Relaxed structures: amorphous Sn51Zn25In24 oxide

A learned potential made each cell by melting and quenching, and DFT then relaxed it at 0 K.

A cell of the glass, with its volume free (In10O62Sn19Zn9), relaxed in r2SCAN+rVV10:
100
Lattice="10.9158 0 0 0 10.9158 0 0 0 10.9158" pbc="T T T"
Zn 2.557 9.128 0.035
Sn 3.856 5.998 0.163
O 0.09 8.336 0.341
O 7.991 4.511 0.515
O 10.768 4.622 0.453
O 10.241 0.247 0.577
O 5.333 2.32 0.569
O 7.123 7.747 0.635
Sn 10.249 6.541 0.78
O 5.525 5.329 1.046
O 3.254 7.642 1.016
In 7.148 1.493 1.151
O 1.763 10.458 1.161
O 3.119 4.454 1.281
O 8.963 2.611 1.643
O 1.106 2.14 1.696
Sn 10.799 9.67 1.968
Sn 4.745 3.524 2.066
In 1.222 4.164 2.133
O 5.643 9.284 2.055
O 0.781 6.236 2.231
O 8.845 6.458 2.247
O 8.893 9.482 2.397
Sn 8.302 4.413 2.512
Sn 7.398 8.285 2.528
Zn 10.234 1.639 2.587
Zn 2.52 7.968 2.783
Zn 2.127 0.56 2.937
O 3.979 1.732 2.947
O 6.608 3.276 2.938
O 6.879 0.629 3.087
Sn 4.992 10.84 3.154
O 0.136 0.151 3.378
O 3.282 9.788 3.372
O 0.762 8.519 3.51
O 10.003 4.291 3.705
Zn 10.597 6.245 3.87
O 1.875 4.037 4.118
O 4.446 4.348 4.087
O 7.476 5.225 4.16
O 3.576 7.108 4.167
O 6.756 7.992 4.365
O 9.427 1.796 4.602
Zn 7.697 0.946 4.765
O 2.122 0.94 4.874
O 9.524 7.586 4.862
Sn 6.186 3.92 5.041
In 3.209 2.574 5.115
Sn 2.846 5.516 5.116
O 5.197 10.444 5.079
In 3.899 8.796 5.371
In 0.219 0.793 5.461
O 1.056 6.42 5.525
Sn 7.774 6.705 5.504
O 5.248 2.221 5.634
Sn 9.624 3.55 5.64
Sn 0.365 8.35 5.569
O 10.162 9.991 6.129
O 7.685 3.044 6.185
O 9.222 5.391 6.26
O 6.118 5.581 6.276
O 2.025 9.227 6.368
O 7.374 0.135 6.538
O 0.195 2.623 6.618
O 2.978 4.057 6.652
Sn 5.265 0.518 6.85
O 3.464 6.764 6.803
Sn 8.493 9.559 7.151
O 7.883 7.689 7.274
O 3.313 0.912 7.375
O 4.669 9.457 7.377
O 0.071 7.695 7.749
In 4.993 5.95 7.999
Sn 1.89 6.643 8.062
In 9.676 5.994 8.172
Sn 2.87 10.04 8.197
In 1.624 3.171 8.251
In 7.229 2.998 8.371
O 0.709 5.108 8.399
O 5.766 1.571 8.475
O 9 4.066 8.672
O 9.19 9.748 8.93
O 6.327 4.791 9.083
O 2.356 8.24 9.161
O 1.203 10.605 9.226
O 3.238 5.476 9.257
Zn 0.036 9.026 9.317
O 0.071 2.336 9.62
O 5.32 7.15 9.821
Zn 4.452 1.464 9.944
O 2.645 2.159 9.862
O 9.002 6.608 10.045
O 8.113 1.957 10.073
O 4.004 10.297 10.054
Zn 8.731 0.046 10.278
Sn 9.5 3.34 10.482
Sn 7 6.009 10.576
Sn 1.141 1.092 10.783
In 5.633 9.138 10.811
O 6.952 10.679 10.914

A cell of the glass, with its volume free (In8O62Sn20Zn10), relaxed in r2SCAN+rVV10:
100
Lattice="10.72 0 0 0 10.72 0 0 0 10.72" pbc="T T T"
O 0.975 8.173 0.121
O 0.374 0.396 0.308
O 2.042 5.66 0.35
O 9.493 6.134 0.409
O 4.459 4.602 0.518
O 1.979 2.792 0.611
Sn 5.803 3.024 0.996
O 8.791 9.52 1.02
O 7.299 1.355 1.115
O 6.834 6.089 1.127
Sn 4.444 9.621 1.248
Zn 10.689 9.465 1.28
O 9.981 2.986 1.379
Zn 5.059 6.632 1.542
In 8.041 7.711 1.712
Sn 2.842 4.221 1.79
Sn 0.944 1.624 1.911
In 1.777 7.171 1.895
O 6.055 8.528 1.907
Zn 9.842 4.926 2.008
O 4.275 2.832 2.432
O 3.163 8.615 2.444
Sn 8.537 2.064 2.603
O 7.054 3.469 2.564
O 5.08 0.119 2.732
O 0.862 5.482 2.75
O 3.607 5.928 2.73
O 2.324 0.423 2.802
O 10.127 0.755 2.933
O 0.489 8.565 2.97
O 1.645 3.137 3.13
O 8.669 6.104 3.107
Zn 6.402 9.522 3.622
O 8.483 8.766 3.687
Sn 3.92 1.352 3.846
O 7.793 0.743 3.968
O 9.38 3.484 3.972
Sn 2.076 9.378 4.029
In 7.393 4.483 4.352
O 5.207 7.852 4.408
Sn 0.899 4.451 4.533
Sn 9.551 10.307 4.64
Sn 9.223 7.127 4.74
Sn 3.952 6.292 4.756
O 5.339 2.013 5.14
O 5.477 4.952 5.104
O 2.415 7.697 5.206
O 0.766 10.336 5.202
O 2.677 2.007 5.279
O 3.554 10.17 5.261
O 2.72 4.823 5.354
O 0.094 6.14 5.425
O 6.397 9.964 5.584
O 7.803 6.087 5.681
Zn 9.532 2.597 5.836
Sn 6.981 1.131 5.871
O 0.447 3.381 6.127
O 9.418 8.654 6.064
Sn 4.872 8.803 6.138
O 9.072 0.739 6.236
O 7.683 3.075 6.161
In 3.951 3.235 6.426
Zn 2.199 0.488 6.516
O 4.499 6.807 6.742
Zn 1.255 7.186 6.772
Sn 6.259 5.748 7.015
O 6.774 7.96 7.41
O 5.472 3.975 7.641
O 3.502 1.437 7.768
Zn 0.965 3.958 7.806
O 6.648 1.081 7.895
Sn 8.715 8.223 7.907
O 10.376 7.244 8.149
O 4.465 9.199 8.094
O 1.396 10.068 8.079
O 7.932 5.131 8.189
O 2.838 4.116 8.328
In 7.239 3.039 8.358
O 2.151 7.009 8.62
O 0.837 2.177 8.823
In 4.913 0.424 8.884
O 9.115 9.89 8.921
Sn 0.005 0.407 8.98
O 5.654 6.137 9.102
O 10.625 4.662 9.214
Sn 5.796 8.134 9.295
Zn 2.419 8.942 9.408
O 8.998 1.634 9.464
In 2.873 2.369 9.539
In 3.63 5.677 9.465
Sn 0.45 6.463 9.84
O 7.782 7.684 9.753
Sn 7.682 5.636 10.117
O 6.216 9.971 10.14
O 4.89 2.059 10.226
Zn 10.183 3.091 10.174
O 7.257 3.685 10.391
O 3.414 10.389 10.426
Sn 8.015 0.093 10.457
O 4.329 7.804 10.701

A cell of the glass, with its volume free (In10O62Sn19Zn9), relaxed in r2SCAN+rVV10:
100
Lattice="10.8708 0 0 0 10.8708 0 0 0 10.8708" pbc="T T T"
Sn 9.864 0.237 0.043
O 5.232 10.831 0.219
O 10.726 8.973 0.268
O 7.773 10.814 0.285
O 1.022 0.659 0.433
O 5.736 2.966 0.409
O 1.302 5.993 0.632
O 4.057 5.636 0.699
O 5.679 8.24 0.683
O 3.033 8.601 0.985
O 2.507 2.813 1.254
Sn 8.512 5.14 1.478
O 6.679 5.76 1.459
Sn 1.009 4.213 1.703
O 8.827 7.202 1.742
O 3.358 0.397 1.86
In 4.533 2.124 1.868
Sn 4.586 9.629 1.861
O 9.687 10.565 1.982
In 2.643 6.866 2.092
Zn 6.941 7.598 2.232
Sn 10.189 8.547 2.189
O 8.13 3.364 2.329
In 7.658 0.2 2.541
Sn 1.555 1.061 2.457
Zn 5.137 5.348 2.457
O 0.154 2.504 2.587
O 10.211 5.007 2.627
O 6.405 9.451 2.82
O 0.809 7.557 3.078
O 6.023 1.344 3.164
O 1.971 5.1 3.248
O 4.386 6.966 3.236
O 4.703 3.69 3.262
O 0.93 10.403 3.661
Sn 9.384 3.043 3.82
O 3.928 9.483 3.827
O 9.251 9.003 3.963
O 8.868 1.087 4.059
O 2.511 1.694 4.128
Sn 0.39 5.925 4.286
O 6.867 7.117 4.319
Sn 5.938 2.83 4.554
Sn 5.15 8.156 4.764
Sn 10.149 10.629 4.835
O 10.736 3.94 5.039
O 7.817 3.355 5.076
In 2.738 10.633 5.147
O 9.503 6.431 5.181
Sn 8.234 8.065 5.533
In 1.446 2.715 5.7
O 6.562 9.147 5.867
O 5.501 4.258 6
O 10.845 1.151 6.075
Zn 3.86 5.37 6.129
O 1.119 6.277 6.103
O 5.696 1.624 6.221
O 4.041 7.219 6.203
O 9.152 9.849 6.38
O 1.507 9.345 6.466
O 4.138 9.857 6.54
O 2.862 3.888 6.605
O 2.536 1.19 6.803
Zn 5.868 10.628 6.853
In 7.183 3.55 7.082
Sn 10.242 6.04 7.116
O 8.628 7.363 7.424
In 4.107 2.452 7.451
Sn 3.084 8.477 7.574
Zn 8.614 0.258 7.713
In 0.905 0.109 7.752
O 8.681 4.787 7.836
O 8.42 2.176 8.14
O 0.34 4.518 8.204
O 6.789 0.02 8.619
O 5.777 3.162 8.697
O 0.487 1.899 8.843
O 0.043 6.986 8.828
O 2.895 6.958 8.933
O 4.806 8.907 9.033
O 2.203 9.82 9.037
O 9.99 10.41 8.998
In 7.71 6.283 9.11
Sn 9.809 3.358 9.209
O 5.695 5.954 9.263
Zn 9.829 8.463 9.31
O 3.585 1.594 9.398
O 2.914 4.126 9.525
Sn 1.471 5.665 9.514
Zn 3.931 10.617 9.596
O 7.998 8.169 9.908
In 6.964 1.742 10.003
Sn 6.517 9.46 10.131
Sn 1.923 2.347 10.161
Sn 4.861 4.398 10.168
Zn 4.425 7.285 10.301
O 8.79 4.894 10.38
O 9.061 2.089 10.651
O 0.447 3.709 10.694
Zn 1.678 9.433 10.833

A cell of the glass, with its volume free (In8O60Sn19Zn10), relaxed in r2SCAN+rVV10:
97
Lattice="10.5781 0 0 0 10.5781 0 0 0 10.5781" pbc="T T T"
O 6.402 4.358 0.078
In 10.185 1.362 0.448
Sn 10.333 8.711 0.351
O 5.966 1.899 0.612
O 6.351 6.848 0.625
O 6.871 9.827 0.642
O 8.9 4.765 0.725
Sn 5.327 8.57 0.943
O 0.817 3.101 1.072
Sn 7.643 3.054 1.07
O 4.131 10.209 1.111
O 0.943 10.455 1.055
Sn 5.019 5.306 1.21
Zn 0.021 5.505 1.173
O 3.719 7.069 1.298
O 8.585 1.371 1.823
Sn 4.538 1.562 1.893
O 0.477 7.523 1.891
O 9.107 9.248 1.872
O 1.694 5.256 2.273
O 4.266 3.701 2.351
Sn 7.544 10.414 2.714
O 2.875 1.521 2.94
O 7.183 3.584 2.894
Sn 2.311 7.159 2.887
O 6.029 8.651 2.91
Zn 1.683 10.518 2.914
Sn 1.292 3.383 3.027
O 5.558 5.825 3.104
O 5.736 0.68 3.266
O 2.985 9.005 3.438
O 0.447 1.667 3.515
O 8.803 6.659 3.517
Sn 9.907 8.335 3.483
O 10.16 4.155 3.891
Zn 6.889 7.031 3.865
Sn 4.347 4.681 4.21
O 0.45 9.781 4.229
O 8.238 9.12 4.292
O 8.416 1.078 4.367
Sn 8.288 3.086 4.437
O 3.267 6.368 4.465
O 0.783 7.146 4.474
In 4.833 9.529 4.52
O 2.568 3.634 4.675
Zn 2.946 1.674 4.882
Sn 9.832 5.822 5.063
Sn 10.23 0.783 5.205
O 8.138 4.861 5.427
O 6.622 2.832 5.594
O 4.207 0.767 5.875
O 6.475 7.41 5.855
O 6.41 10.113 5.864
O 4.926 4.931 6.033
O 1.416 1.419 6.06
O 9.732 2.66 6.16
Zn 1.104 3.479 6.218
In 2.284 7.059 6.193
Sn 7.956 8.844 6.31
O 3.964 8.548 6.415
O 0.671 5.318 6.492
O 9.263 7.235 6.5
Sn 6.031 1.33 6.734
O 9.642 10.041 6.653
In 6.804 4.618 6.944
Zn 3.761 10.18 7.444
Sn 5.396 7.619 7.65
O 7.777 1.154 7.717
Zn 4.042 4.378 7.681
O 3.568 6.314 7.845
Zn 1.75 1.596 7.93
O 1.209 7.722 7.855
O 5.54 3.11 7.977
O 2.424 3.431 8.003
Zn 0.332 9.464 7.956
In 9.135 2.685 8.178
In 10.272 6.271 8.186
O 7.093 8.735 8.188
O 8.673 4.772 8.392
O 6.349 6.035 8.449
O 2.088 10.384 8.382
O 5.218 0.436 8.484
O 0.433 2.307 9.2
In 7.442 10.513 9.367
Zn 5.017 2.144 9.527
O 4.422 8.214 9.518
O 9.717 10.078 9.588
Sn 2.794 6.836 9.675
O 1.096 5.502 9.818
O 9.321 7.176 9.929
O 8.423 2.114 10.03
Sn 1.972 3.601 10.027
Sn 7.707 5.846 10.014
O 3.613 4.944 10.278
O 1.7 8.365 10.336
In 2.631 10.325 10.357
O 3.226 1.98 10.477

A cell of the glass, with its volume free (In10O62Sn19Zn9), relaxed in r2SCAN+rVV10:
100
Lattice="10.7655 0 0 0 10.7655 0 0 0 10.7655" pbc="T T T"
Sn 2.341 2.763 0.14
O 6.087 4.125 0.19
O 6.414 7.243 0.32
O 8.658 5.795 0.462
In 2.051 9.801 0.577
Sn 6.926 2.314 0.672
O 1.104 7.92 0.711
O 7.457 0.296 0.888
O 2.76 1.006 1.037
O 9.157 8.624 1.125
Sn 5.497 10.144 1.315
O 0.645 2.743 1.488
Sn 6.834 5.526 1.494
O 5.346 1.394 1.571
O 3.493 3.473 1.575
O 3.781 9.109 1.723
O 9.937 0.526 1.766
O 1.907 5.587 1.789
O 7.519 3.486 2.283
Zn 0.238 4.331 2.443
O 5.086 6.026 2.384
In 10.689 7.695 2.401
Sn 8.428 10.053 2.402
O 6.62 9.114 2.557
Sn 3.767 1.832 2.737
O 1.489 10.15 2.676
Sn 3.534 4.995 2.931
Sn 0.485 1.169 3.096
O 7.607 6.438 3.104
O 10.449 5.841 3.377
O 4.398 0.117 3.654
O 9.472 8.889 3.725
Sn 3.025 9.153 3.683
O 8.116 0.764 3.807
O 4.503 3.371 3.814
O 2.135 1.919 3.947
O 10.077 2.8 3.919
Sn 7.924 2.786 4.122
In 6.1 7.499 4.056
O 1.317 8.058 4.164
O 4.09 7.633 4.441
Zn 8.86 6.182 4.574
O 2.612 5.129 4.653
O 0.126 0.282 4.945
Zn 1.076 6.172 5.004
O 6.322 2.071 5.12
O 6.374 9.431 5.175
O 8.324 4.383 5.344
Sn 5.382 0.305 5.445
Sn 10.683 9.031 5.399
Zn 8.899 0.374 5.512
O 5.514 5.342 5.638
O 3.035 9.937 5.615
Zn 2.213 0.987 5.72
O 10.231 7.098 5.809
In 4.783 3.369 5.875
O 7.454 7.055 5.936
In 10.376 3.17 5.976
Zn 3.744 6.104 6.071
O 8.752 2.015 6.507
O 4.113 1.415 6.566
O 9.068 9.611 6.607
O 0.546 4.81 6.681
O 1.207 2.101 6.948
Sn 7.074 5.339 6.965
O 2.235 6.964 6.975
In 7.143 8.852 6.993
O 0.855 9.398 7.204
Sn 2.826 8.809 7.328
O 6.351 0.287 7.432
O 3.675 4.327 7.358
O 4.833 8.574 7.594
O 6.485 3.447 7.67
In 10.502 6.485 7.767
In 1.808 3.944 8.105
O 8.729 5.324 8.131
Sn 7.682 1.806 8.203
Zn 1.364 0.836 8.434
O 5.786 5.984 8.539
Zn 10.079 9.741 8.496
O 2.96 10.449 8.525
Sn 4.717 0.603 8.751
O 9.072 0.577 8.929
O 7.18 8.474 8.994
O 9.871 7.931 9.11
In 4.923 4.127 9.154
O 3.696 2.26 9.365
Sn 5.268 7.771 9.432
O 0.872 2.57 9.542
O 0.493 5.451 9.509
O 6.238 1.672 9.619
O 3.271 7.57 9.772
Zn 9.342 4.603 9.859
O 2.915 4.61 9.986
O 0.654 10.584 9.975
O 5.056 9.844 10.149
O 8.589 2.832 10.229
Sn 8.366 7.629 10.382
In 10.096 1.36 10.621
Sn 1.978 6.309 10.658

A cell of the glass, with its volume free (In8O62Sn20Zn10), relaxed in r2SCAN+rVV10:
100
Lattice="10.8632 0 0 0 10.8632 0 0 0 10.8632" pbc="T T T"
O 5.478 5.706 0.054
O 0.849 6.947 0.083
In 7.014 4.246 0.157
O 1.096 9.726 0.382
Zn 8.279 8.996 0.468
Sn 9.918 6.374 0.571
In 2.591 6.142 0.722
O 3.74 7.881 0.713
O 6.377 8.605 0.694
Sn 10.574 0.337 0.833
O 6.546 0.7 1.042
Sn 4.702 1.538 1.086
O 10.563 4.459 1.232
O 4.046 10.433 1.33
O 9.217 2.077 1.408
O 2.924 2.317 1.628
O 8.749 7.35 1.823
O 9.121 10.141 1.864
O 7.717 4.574 2.072
Sn 5.087 8.918 2.185
O 0.586 0.476 2.613
Zn 3.148 3.867 2.634
In 7.693 0.742 2.743
Sn 9.438 3.543 2.792
O 2.423 5.737 2.795
O 4.923 4.719 2.86
O 5.414 1.915 3.06
Sn 7.711 6.359 3.166
O 5.911 7.231 3.215
O 3.689 8.299 3.467
Zn 10.257 9.849 3.543
O 9.644 5.379 3.641
O 6.174 10.041 3.577
O 0.563 8.253 3.697
O 7.858 2.623 3.948
O 2.979 0.026 4.011
Zn 0.886 6.324 4.032
Sn 4.156 6.321 4.027
Sn 1.455 1.436 4.159
O 10.594 2.614 4.195
Sn 5.95 3.6 4.21
O 2.531 3.141 4.316
O 8.713 10.859 4.469
In 4.846 0.515 4.634
Sn 2.156 9.074 4.556
O 7.174 5.165 4.783
Zn 7.52 9.292 4.821
O 8.479 7.485 4.863
O 0.619 10.613 5.094
O 2.582 6.926 5.229
O 4.547 4.854 5.401
In 9.159 1.851 5.608
O 5.105 2.37 5.646
Sn 9.026 5.489 5.63
O 0.163 5.713 5.733
Sn 3.255 3.4 6.211
O 2.109 1.623 6.32
O 4.879 7.818 6.525
O 2.342 9.194 6.54
O 9.152 3.787 6.608
O 4.975 10.708 6.603
Zn 9.236 8.177 6.679
O 7.625 9.371 6.77
O 7.552 1.659 7.066
Sn 1.059 10.823 7.08
O 2.416 4.941 7.201
Sn 3.083 7.249 7.196
O 10.273 1.153 7.27
O 9.258 6.381 7.487
O 10.323 9.393 7.625
In 5.542 1.488 7.739
Sn 0.505 5.406 7.656
Sn 5.784 9.202 7.665
Zn 7.824 3.41 7.949
O 4.207 3.053 8.029
In 8.693 10.836 8.031
O 1.289 7.175 8.19
O 6.58 4.69 8.687
Zn 7.877 6.328 8.849
O 4.008 6.437 8.874
O 6.692 7.828 8.889
O 1.643 10.277 8.888
O 6.564 10.841 8.873
O 0.277 4.126 9.064
O 4.266 9.127 9.204
Sn 4.588 4.523 9.366
In 0.314 8.629 9.469
O 8.243 2.66 9.775
O 3.607 1.148 10.148
O 9.333 7.833 10.11
O 9.203 10.697 10.148
Sn 5.217 7.566 10.203
O 8.789 5.176 10.277
Zn 7.522 0.921 10.354
Sn 10.011 3.312 10.438
Sn 2.96 10.148 10.436
O 2.896 4.415 10.484
O 0.493 1.845 10.58
Zn 2.273 2.584 10.615
O 5.441 2.98 10.657
